Relaxed surfaces of Ta3C6Sc6S2Br (P63/mmc)

Miller indices refer to the conventional cell with roughly a = 3.3 Å, c = 52.4 Å. A slab's termination, or an adsorbate's site, needn't be the most stable one. Unless it was free, the lattice is the bulk crystal's, which may come from another functional.

A (0001) slab (4 Br, 24 C, 8 S, 24 Sc and 12 Ta atoms), relaxed in r2SCAN:
72
Lattice="3.3072 0 0 0 5.7283 0 0 0 67.3252" pbc="T T F"
Br 0 5.681 7.566
Sc 1.654 0.941 9.556
Sc 0 3.836 9.588
C 0 1.907 10.734
C 1.654 4.782 10.737
Ta 0 0.018 12.023
Ta 1.654 2.854 12.02
C 1.654 0.959 13.266
C 0 3.818 13.257
Sc 0 1.913 14.503
Sc 1.654 4.776 14.499
S 0 0.001 16.284
S 1.654 2.867 16.286
Sc 0 1.911 18.058
Sc 1.654 4.776 18.058
C 1.654 0.955 19.307
C 0 3.819 19.307
Ta 0 0.001 20.559
Ta 1.654 2.865 20.559
C 0 1.911 21.811
C 1.654 4.775 21.811
Sc 1.654 0.955 23.061
Sc 0 3.819 23.061
S 0 0.001 24.833
S 1.654 2.865 24.833
Sc 1.654 0.956 26.619
Sc 0 3.82 26.62
C 0 1.91 27.853
C 1.654 4.774 27.853
Ta 0 0.001 29.097
Ta 1.654 2.865 29.097
C 1.654 0.956 30.377
C 0 3.82 30.377
Sc 0 1.91 31.508
Sc 1.654 4.774 31.508
Br 0 -0.001 33.663
Br 1.654 2.864 33.663
Sc 0 1.91 35.817
Sc 1.654 4.774 35.817
C 1.654 0.956 36.948
C 0 3.82 36.948
Ta 0 0.001 38.228
Ta 1.654 2.865 38.228
C 0 1.91 39.472
C 1.654 4.774 39.472
Sc 1.654 0.956 40.706
Sc 0 3.82 40.706
S 0 0.001 42.492
S 1.654 2.865 42.492
Sc 1.654 0.955 44.264
Sc 0 3.819 44.264
C 0 1.911 45.514
C 1.654 4.775 45.514
Ta 0 0.001 46.766
Ta 1.654 2.865 46.766
C 1.654 0.955 48.018
C 0 3.82 48.018
Sc 0 1.912 49.267
Sc 1.654 4.776 49.267
S 0 0.002 51.04
S 1.654 2.865 51.041
Sc 0 1.911 52.826
Sc 1.654 4.777 52.822
C 1.654 0.954 54.069
C 0 3.823 54.06
Ta 1.654 2.882 55.302
Ta 0 5.718 55.306
C 0 1.918 56.589
C 1.654 4.771 56.592
Sc 1.654 0.972 57.737
Sc 0 3.805 57.769
Br 1.654 2.817 59.759

A (10-12) slab (8 Br, 48 C, 16 S, 48 Sc and 24 Ta atoms), relaxed in r2SCAN with the first 82 atoms held:
144
Lattice="3.3072 0 0 0 52.7373 0 0 0 30.0639" pbc="T T F"
C 0 0.207 11.846
C 1.654 44.346 11.867
Sc 0 19.2 12.001
Sc 1.654 27.822 11.982
Br 1.654 12.095 12.185
Br 0 38.464 12.185
Sc 0 22.738 12.387
Sc 1.654 31.359 12.369
C 0 6.214 12.503
C 1.654 50.352 12.523
Ta 1.654 16.634 12.681
Ta 0 43.003 12.681
C 0 26.472 12.795
C 1.654 35.093 12.777
Sc 1.654 1.349 12.931
Sc 0 9.845 12.899
S 1.654 20.878 13.144
S 0 47.247 13.144
Sc 1.654 4.887 13.318
Sc 0 14.138 13.368
C 0 32.479 13.452
C 1.654 41.628 13.491
Ta 1.654 25.124 13.608
Ta 0 51.493 13.608
C 1.654 8.621 13.726
C 0 17.77 13.765
Sc 0 36.11 13.848
Sc 1.654 45.361 13.899
S 0 3.002 14.072
S 1.654 29.371 14.072
Sc 0 40.403 14.317
Sc 1.654 48.899 14.285
C 1.654 15.155 14.44
C 0 23.776 14.422
Ta 0 7.246 14.536
Ta 1.654 33.614 14.536
C 0 44.035 14.714
C 1.654 52.633 14.693
Sc 1.654 18.889 14.848
Sc 0 27.511 14.83
Br 0 11.784 15.032
Br 1.654 38.153 15.032
Sc 1.654 22.427 15.234
Sc 0 31.048 15.216
C 1.654 5.903 15.35
C 0 50.041 15.371
Ta 0 16.323 15.528
Ta 1.654 42.692 15.528
C 1.654 26.161 15.642
C 0 34.782 15.624
Sc 1.654 9.534 15.746
Sc 0 1.038 15.779
S 0 20.567 15.992
S 1.654 46.935 15.992
Sc 0 4.576 16.165
Sc 1.654 13.827 16.216
C 1.654 32.168 16.299
C 0 41.316 16.338
Ta 0 24.813 16.456
Ta 1.654 51.182 16.456
C 0 8.31 16.573
C 1.654 17.459 16.612
Sc 1.654 35.799 16.696
Sc 0 45.05 16.746
S 1.654 2.691 16.92
S 0 29.059 16.92
Sc 0 48.588 17.133
Sc 1.654 40.092 17.165
C 0 14.844 17.287
C 1.654 23.465 17.269
Ta 1.654 6.934 17.383
Ta 0 33.303 17.383
C 0 52.322 17.541
C 1.654 43.723 17.561
Sc 0 18.578 17.695
Sc 1.654 27.2 17.677
Br 1.654 11.473 17.879
Br 0 37.842 17.879
Sc 0 22.116 18.082
Sc 1.654 30.737 18.063
C 0 5.592 18.197
C 1.654 49.73 18.218
S 0 47.899 7.329
Sc 0 15.153 7.664
S 1.654 30.015 8.247
Sc 1.654 46.038 8.251
Sc 1.654 49.51 8.633
C 1.654 15.924 8.79
Br 0 12.486 8.914
C 0 44.686 9.104
Sc 0 28.154 9.165
Sc 0 31.641 9.55
C 0 50.637 9.765
C 1.654 26.792 10.017
Ta 1.654 43.41 10.034
Sc 1.654 9.997 10.121
Ta 0 16.87 10.097
S 1.654 47.567 10.28
Sc 1.654 14.368 10.458
C 0 41.991 10.64
C 1.654 32.794 10.669
C 0 8.838 10.859
C 1.654 18.076 10.938
Ta 0 25.494 10.971
Ta 1.654 51.698 10.96
Sc 0 45.733 11.103
S 0 29.692 11.199
Sc 1.654 40.7 11.431
Sc 0 49.173 11.472
C 0 15.433 11.597
C 1.654 24.115 11.58
Ta 1.654 7.579 11.923
Ta 0 33.834 11.873
Ta 0 42.359 18.141
Ta 1.654 16.104 18.191
C 0 25.822 18.484
C 1.654 34.505 18.467
Sc 1.654 0.765 18.592
Sc 0 9.237 18.633
S 1.654 20.245 18.865
Sc 1.654 4.205 18.961
Ta 1.654 24.443 19.093
C 0 31.861 19.126
Ta 0 50.977 19.104
C 1.654 41.099 19.205
C 1.654 7.946 19.424
C 0 17.144 19.395
Sc 0 35.569 19.606
S 0 2.37 19.784
Sc 0 39.94 19.943
Ta 0 6.528 20.03
C 0 23.145 20.047
Ta 1.654 33.068 19.967
C 1.654 52.038 20.299
Sc 1.654 18.296 20.514
Sc 1.654 21.784 20.899
C 1.654 5.251 20.96
Br 1.654 37.452 21.15
C 0 34.013 21.274
Sc 0 0.427 21.431
Sc 0 3.899 21.813
S 0 19.923 21.816
Sc 1.654 34.784 22.4
S 1.654 2.038 22.735

A (10-10) slab (8 Br, 48 C, 16 S, 48 Sc and 24 Ta atoms), relaxed in r2SCAN with the first 72 atoms held:
144
Lattice="3.3072 0 0 0 52.4252 0 0 0 29.2207" pbc="T T F"
Sc 1.654 2.505 12.224
Sc 1.654 6.064 12.224
C 1.654 9.82 12.224
C 1.654 16.393 12.224
Sc 1.654 20.149 12.224
Sc 1.654 23.708 12.224
C 1.654 27.464 12.224
C 1.654 33.507 12.224
Sc 1.654 37.16 12.224
Sc 1.654 41.478 12.224
C 1.654 45.131 12.224
C 1.654 51.174 12.224
Ta 0 0 13.178
S 0 4.272 13.178
Ta 0 8.541 13.178
Br 0 13.106 13.178
Ta 0 17.672 13.178
S 0 21.941 13.178
Ta 0 26.213 13.178
S 0 30.484 13.178
Ta 0 34.753 13.178
Br 0 39.319 13.178
Ta 0 43.885 13.178
S 0 48.154 13.178
C 1.654 1.251 14.133
C 1.654 7.294 14.133
Sc 1.654 10.947 14.133
Sc 1.654 15.266 14.133
C 1.654 18.919 14.133
C 1.654 24.961 14.133
Sc 1.654 28.718 14.133
Sc 1.654 32.276 14.133
C 1.654 36.032 14.133
C 1.654 42.606 14.133
Sc 1.654 46.362 14.133
Sc 1.654 49.92 14.133
Sc 0 2.505 15.088
Sc 0 6.064 15.088
C 0 9.82 15.088
C 0 16.393 15.088
Sc 0 20.149 15.088
Sc 0 23.708 15.088
C 0 27.464 15.088
C 0 33.507 15.088
Sc 0 37.16 15.088
Sc 0 41.478 15.088
C 0 45.131 15.088
C 0 51.174 15.088
Ta 1.654 0 16.042
S 1.654 4.272 16.042
Ta 1.654 8.541 16.042
Br 1.654 13.106 16.042
Ta 1.654 17.672 16.042
S 1.654 21.941 16.042
Ta 1.654 26.213 16.042
S 1.654 30.484 16.042
Ta 1.654 34.753 16.042
Br 1.654 39.319 16.042
Ta 1.654 43.885 16.042
S 1.654 48.154 16.042
C 0 1.251 16.997
C 0 7.294 16.997
Sc 0 10.947 16.997
Sc 0 15.266 16.997
C 0 18.919 16.997
C 0 24.961 16.997
Sc 0 28.718 16.997
Sc 0 32.276 16.997
C 0 36.032 16.997
C 0 42.606 16.997
Sc 0 46.362 16.997
Sc 0 49.92 16.997
Br 0 13.106 7.085
S 0 30.482 7.327
S 0 48.156 7.327
Sc 1.654 28.739 8.446
Sc 1.654 32.232 8.45
Sc 1.654 46.406 8.45
Sc 1.654 49.899 8.446
Sc 1.654 10.866 8.461
Sc 1.654 15.346 8.461
C 0 9.793 9.363
C 0 16.42 9.363
C 0 27.497 9.448
C 0 33.482 9.445
C 0 45.156 9.445
C 0 51.141 9.448
Br 1.654 13.106 10.186
S 1.654 30.486 10.297
S 1.654 48.152 10.297
Ta 1.654 8.627 10.538
Ta 1.654 17.585 10.538
Ta 1.654 26.309 10.522
Ta 1.654 34.648 10.509
Ta 1.654 43.99 10.509
Ta 1.654 52.328 10.522
C 0 1.218 11.274
C 0 7.32 11.26
Sc 0 11.024 11.286
Sc 0 15.189 11.286
C 0 18.892 11.26
C 0 24.995 11.274
Sc 0 28.759 11.307
Sc 0 32.219 11.314
C 0 35.996 11.274
C 0 42.642 11.274
Sc 0 46.419 11.314
Sc 0 49.879 11.307
Sc 1.654 2.546 17.913
Sc 1.654 6.007 17.907
C 1.654 9.784 17.947
C 1.654 16.429 17.947
Sc 1.654 20.206 17.907
Sc 1.654 23.667 17.913
C 1.654 27.43 17.947
Sc 1.654 37.236 17.934
Sc 1.654 41.402 17.934
C 1.654 51.208 17.947
C 1.654 33.533 17.961
C 1.654 45.105 17.961
Ta 0 0.097 18.699
Ta 0 8.435 18.712
Ta 0 17.777 18.712
Ta 0 26.116 18.699
Ta 0 34.84 18.683
Ta 0 43.798 18.683
S 0 4.273 18.924
S 0 21.94 18.924
Br 0 39.319 19.034
C 1.654 1.284 19.773
C 1.654 7.269 19.776
C 1.654 18.944 19.776
C 1.654 24.929 19.773
C 1.654 36.006 19.858
C 1.654 42.632 19.858
Sc 0 2.526 20.775
Sc 0 6.02 20.771
Sc 0 20.193 20.771
Sc 0 23.686 20.775
Sc 0 37.079 20.76
Sc 0 41.559 20.76
S 1.654 4.269 21.894
S 1.654 21.943 21.894
Br 1.654 39.319 22.135

A (10-11) slab (8 Br, 48 C, 16 S, 48 Sc and 24 Ta atoms), relaxed in r2SCAN with the first 89 atoms held:
144
Lattice="3.3072 0 0 1.6536 52.5034 0 0 0 30.6293" pbc="T T F"
C 1.654 6.919 11.894
Sc 1.654 41.156 11.852
Ta 3.307 25.861 11.973
Sc 1.654 10.566 12.093
C 1.654 44.804 12.052
S 3.307 30.126 12.206
Sc 1.654 14.878 12.329
Ta 3.307 34.389 12.439
C 1.654 50.837 12.381
C 1.654 18.526 12.528
Sc 3.307 2.085 12.586
Br 3.307 38.948 12.688
Sc 3.307 5.638 12.78
C 1.654 24.559 12.858
Ta 3.307 43.507 12.937
C 3.307 9.388 12.985
Sc 1.654 28.31 13.063
S 3.307 47.769 13.17
C 3.307 15.952 13.344
Sc 1.654 31.864 13.257
Ta 3.307 52.035 13.403
Sc 3.307 19.702 13.549
C 1.654 35.614 13.462
S 1.654 3.796 13.636
Sc 3.307 23.256 13.743
C 1.654 42.178 13.82
Ta 1.654 8.059 13.869
C 3.307 27.007 13.948
Sc 1.654 45.928 14.025
Br 1.654 12.618 14.118
Sc 1.654 49.481 14.219
C 3.307 33.04 14.277
C 3.307 0.729 14.424
Ta 1.654 17.177 14.367
Sc 3.307 36.688 14.477
S 1.654 21.44 14.6
Sc 3.307 41 14.712
C 3.307 6.762 14.754
Ta 1.654 25.705 14.833
C 3.307 44.647 14.911
Sc 3.307 10.41 14.953
S 1.654 29.97 15.066
Sc 3.307 14.722 15.189
C 3.307 50.681 15.241
Ta 1.654 34.233 15.299
Sc 1.654 1.928 15.446
C 3.307 18.37 15.388
Br 1.654 38.792 15.548
Sc 1.654 5.482 15.64
C 3.307 24.403 15.718
C 1.654 9.232 15.845
Ta 1.654 43.351 15.797
Sc 3.307 28.154 15.923
S 1.654 47.613 16.03
Sc 3.307 31.707 16.117
C 1.654 15.796 16.204
C 3.307 35.458 16.322
Ta 1.654 51.878 16.263
Sc 1.654 19.546 16.409
S 3.307 3.64 16.496
Sc 1.654 23.099 16.603
Ta 3.307 7.903 16.729
C 3.307 42.021 16.68
C 1.654 26.85 16.808
Sc 3.307 45.772 16.885
Br 3.307 12.462 16.978
C 1.654 32.884 17.137
Sc 3.307 49.325 17.079
Ta 3.307 17.021 17.227
C 1.654 0.573 17.284
Sc 1.654 36.531 17.336
S 3.307 21.283 17.46
C 1.654 6.606 17.614
Sc 1.654 40.844 17.572
Ta 3.307 25.549 17.693
Sc 1.654 10.254 17.813
C 1.654 44.491 17.771
S 3.307 29.814 17.926
Sc 1.654 14.566 18.049
C 1.654 50.525 18.101
C 1.654 18.213 18.248
Ta 3.307 34.076 18.158
Sc 3.307 1.772 18.306
Br 3.307 38.635 18.408
Sc 3.307 5.325 18.5
C 1.654 24.247 18.578
C 3.307 9.076 18.705
Ta 3.307 43.194 18.657
Sc 1.654 27.998 18.783
S 3.307 48.095 7.326
Br 1.654 12.993 8.032
Sc 1.654 46.289 8.351
Sc 1.654 49.773 8.54
S 1.654 30.291 9.204
Sc 3.307 10.614 9.283
C 3.307 44.988 9.278
Sc 3.307 15.137 9.524
C 3.307 50.958 9.608
C 1.654 9.48 10.107
Sc 3.307 28.499 10.212
Ta 1.654 43.763 10.278
S 1.654 47.928 10.292
Sc 3.307 31.975 10.406
C 1.654 16.174 10.475
Ta 1.654 52.084 10.745
C 3.307 42.387 10.967
Br 3.307 12.78 11.129
C 1.654 27.121 11.078
Ta 3.307 8.261 11.234
Sc 3.307 46.143 11.216
C 1.654 33.252 11.409
Sc 3.307 49.594 11.396
C 1.654 0.851 11.569
Ta 3.307 17.264 11.726
Ta 3.307 51.807 18.923
Sc 1.654 31.61 18.955
C 3.307 15.676 19.06
Sc 3.307 19.45 19.227
C 1.654 35.344 19.174
S 1.654 3.489 19.382
Ta 1.654 7.681 19.396
Sc 3.307 22.905 19.421
C 1.654 41.986 19.635
C 3.307 26.664 19.658
Ta 1.654 16.981 19.899
C 3.307 32.754 19.974
C 3.307 0.427 20.073
Sc 3.307 36.469 20.246
S 1.654 21.125 20.336
Ta 1.654 25.308 20.339
C 3.307 6.463 20.412
Sc 3.307 40.772 20.378
Ta 1.654 34.001 20.754
C 3.307 18.087 21.024
Sc 1.654 1.635 21.136
Sc 1.654 5.141 21.327
C 3.307 24.067 21.347
Br 1.654 38.457 21.689
C 3.307 35.018 22.006
Sc 1.654 19.281 22.087
S 3.307 3.321 22.345
Sc 1.654 22.769 22.279
Sc 1.654 35.848 23.09
S 3.307 20.967 23.301
